Relaxed structures: Pca21 PtGeSe(010) on F-43m ZnTe(100)

1 cell of PtGeSe(010) on 2 of ZnTe(100), with [100] along [001]; the film is strained by +1.3% and +0.8% in the plane and −0.5% along its normal. The learned potential PET-MAD placed the film on the substrate, for up to three pairs of terminations. DFT then relaxed up to 6 Å on each side of the interface, with the rest of the substrate held and the rest of the film rigid, and the same atoms of each slab alone.

The interface (16 Ge, 16 Pt, 16 Se, 12 Te and 12 Zn atoms), relaxed in r2SCAN+rVV10:
72
Lattice="4.303 4.303 0 -4.303 4.303 0 0 0 53.76" pbc="T T F"
Zn -0.003 0.005 6.794
Te 0.002 2.439 6.842
Te 0.004 6.177 6.838
Zn -2.15 2.154 8.433
Zn -2.147 6.455 8.431
Te -2.165 4.304 9.969
Te 2.165 4.303 9.968
Zn 0 0 11.493
Zn 0 4.303 11.493
Te 0 2.151 13.015
Te 0 6.455 13.015
Zn -2.151 2.151 14.536
Zn 2.151 2.151 14.536
Te -2.151 4.303 16.057
Te 2.151 4.303 16.057
Zn 0 0 17.579
Zn 0 4.303 17.579
Te -0.08 2.152 19.12
Te 0.027 6.457 19.08
Zn -2.159 6.445 20.502
Zn 2.055 6.465 20.765
Te 2.425 4.215 22.089
Te -2.152 4.436 22.184
Zn 0.126 3.698 22.966
Se -0.423 1.67 24.409
Se 0.48 6.846 24.361
Pt 1.631 4.744 25.125
Pt -2.642 4.753 25.13
Ge -1.523 6.901 25.738
Ge -0.521 3.652 25.837
Ge -3.706 4.756 27.346
Ge 1.607 5.811 27.352
Pt -0.541 2.56 28.04
Pt -0.49 6.931 28.016
Se 1.62 3.757 28.754
Se -1.677 4.766 28.77
Se -0.531 1.599 30.443
Se 0.473 6.913 30.439
Pt 1.599 4.694 31.182
Pt -2.627 4.775 31.182
Ge -0.532 3.621 31.876
Ge -1.548 6.899 31.872
Ge -3.698 4.747 33.406
Ge 1.621 5.774 33.403
Pt -0.549 2.541 34.097
Pt -0.476 6.928 34.095
Se 1.621 3.753 34.837
Se -1.677 4.758 34.837
Se -0.531 1.599 36.505
Se 0.473 6.913 36.501
Pt 1.599 4.694 37.243
Pt -2.627 4.775 37.243
Ge -0.532 3.621 37.938
Ge -1.548 6.899 37.933
Ge -3.698 4.747 39.468
Ge 1.621 5.774 39.465
Pt -0.549 2.541 40.159
Pt -0.476 6.928 40.157
Se 1.621 3.753 40.899
Se -1.677 4.758 40.898
Se -0.55 1.6 42.58
Se 0.47 6.929 42.579
Pt 1.587 4.733 43.309
Pt -2.658 4.79 43.309
Ge -0.555 3.67 43.946
Ge -1.597 6.933 43.947
Ge -3.696 4.763 45.604
Ge 1.614 5.772 45.606
Pt -0.528 2.613 46.118
Pt -0.537 6.908 46.12
Se 1.64 3.721 46.972
Se -1.648 4.736 46.971

The strained slab of Pca21 PtGeSe(010) alone (16 Ge, 16 Pt and 16 Se atoms), relaxed in r2SCAN+rVV10:
48
Lattice="4.303 4.303 0 -4.303 4.303 0 0 0 35.84" pbc="T T F"
Se -0.457 1.524 6.596
Se 0.557 6.841 6.595
Pt -2.655 4.726 7.458
Pt 1.658 4.737 7.459
Ge -0.503 3.591 7.98
Ge -1.509 6.887 7.979
Ge -3.75 4.775 9.623
Ge 1.611 5.832 9.624
Pt -0.544 2.576 10.258
Pt -0.495 6.93 10.257
Se 1.615 3.758 10.996
Se -1.677 4.77 10.996
Se -0.516 1.593 12.694
Se 0.488 6.907 12.69
Pt 1.614 4.688 13.432
Pt -2.612 4.77 13.432
Ge -0.517 3.616 14.126
Ge -1.533 6.893 14.122
Ge -3.683 4.742 15.656
Ge 1.636 5.769 15.654
Pt -0.534 2.536 16.348
Pt -0.461 6.922 16.346
Se 1.636 3.748 17.088
Se -1.662 4.752 17.087
Se -0.516 1.593 18.755
Se 0.488 6.907 18.752
Pt 1.614 4.688 19.494
Pt -2.612 4.77 19.494
Ge -0.517 3.616 20.188
Ge -1.533 6.893 20.184
Ge -3.683 4.742 21.718
Ge 1.636 5.769 21.715
Pt -0.534 2.536 22.409
Pt -0.461 6.922 22.407
Se 1.636 3.748 23.149
Se -1.662 4.752 23.149
Se -0.535 1.594 24.831
Se 0.485 6.924 24.83
Pt 1.602 4.728 25.559
Pt -2.643 4.784 25.56
Ge -0.54 3.665 26.196
Ge -1.582 6.927 26.198
Ge -3.681 4.758 27.854
Ge 1.629 5.767 27.857
Pt -0.513 2.607 28.369
Pt -0.522 6.902 28.371
Se 1.655 3.715 29.223
Se -1.633 4.73 29.222

The interface (16 Ge, 16 Pt, 16 Se, 12 Te and 12 Zn atoms), relaxed in r2SCAN+rVV10:
72
Lattice="4.303 4.303 0 -4.303 4.303 0 0 0 56" pbc="T T F"
Te 0.006 6.438 6.832
Zn -1.569 6.461 8.759
Zn 1.576 6.464 8.764
Te -2.152 4.312 10.155
Te 2.153 4.307 10.153
Zn 0 0.021 11.693
Zn 0.001 4.281 11.691
Te 0 2.151 13.205
Te 0 6.455 13.205
Zn -2.151 2.151 14.726
Zn 2.151 2.151 14.726
Te -2.151 4.303 16.247
Te 2.151 4.303 16.247
Zn 0 0 17.769
Zn 0 4.303 17.769
Te 0 2.151 19.29
Te 0 6.455 19.29
Zn -2.127 2.21 20.757
Zn -2.137 6.348 20.86
Te 1.966 4.363 22.26
Te -2.397 4.208 22.36
Zn -0.25 4.004 23.742
Zn 3.359 4.574 24.369
Te 0.858 1.954 24.885
Se -0.232 5.011 26.498
Se 3.017 3.937 26.713
Pt 0.837 2.84 27.4
Pt 0.902 7.172 27.448
Ge -1.275 1.774 28.023
Ge -2.278 5.031 28.01
Ge 0.893 3.941 29.587
Ge -0.165 7.233 29.663
Pt 3.017 5.033 30.277
Pt -1.193 5.096 30.265
Se 0.897 1.926 31.029
Se -2.387 2.931 31.002
Se 3.054 4.075 32.69
Se -0.245 5.086 32.687
Pt 0.881 2.867 33.429
Pt 0.958 7.252 33.429
Ge -1.25 1.794 34.123
Ge -2.266 5.072 34.119
Ge 0.903 3.948 35.651
Ge -0.113 7.223 35.653
Pt 3.036 5.017 36.345
Pt -1.194 5.101 36.343
Se 0.903 1.926 37.085
Se -2.395 2.931 37.084
Se -0.245 5.086 38.749
Se 3.054 4.075 38.752
Pt 0.881 2.867 39.491
Pt 0.958 7.252 39.491
Ge -1.25 1.794 40.185
Ge -2.266 5.072 40.181
Ge 0.903 3.948 41.712
Ge -0.113 7.223 41.715
Pt 3.036 5.017 42.406
Pt -1.194 5.101 42.404
Se 0.903 1.926 43.146
Se -2.395 2.931 43.146
Se 3.035 4.076 44.828
Se -0.248 5.102 44.827
Pt 0.869 2.906 45.556
Pt 0.928 7.266 45.556
Ge -1.273 1.843 46.193
Ge -2.315 5.106 46.195
Ge 0.896 3.946 47.854
Ge -0.111 7.239 47.851
Pt -1.255 5.081 48.368
Pt 3.057 5.089 48.366
Se 0.922 1.894 49.219
Se -2.366 2.909 49.219
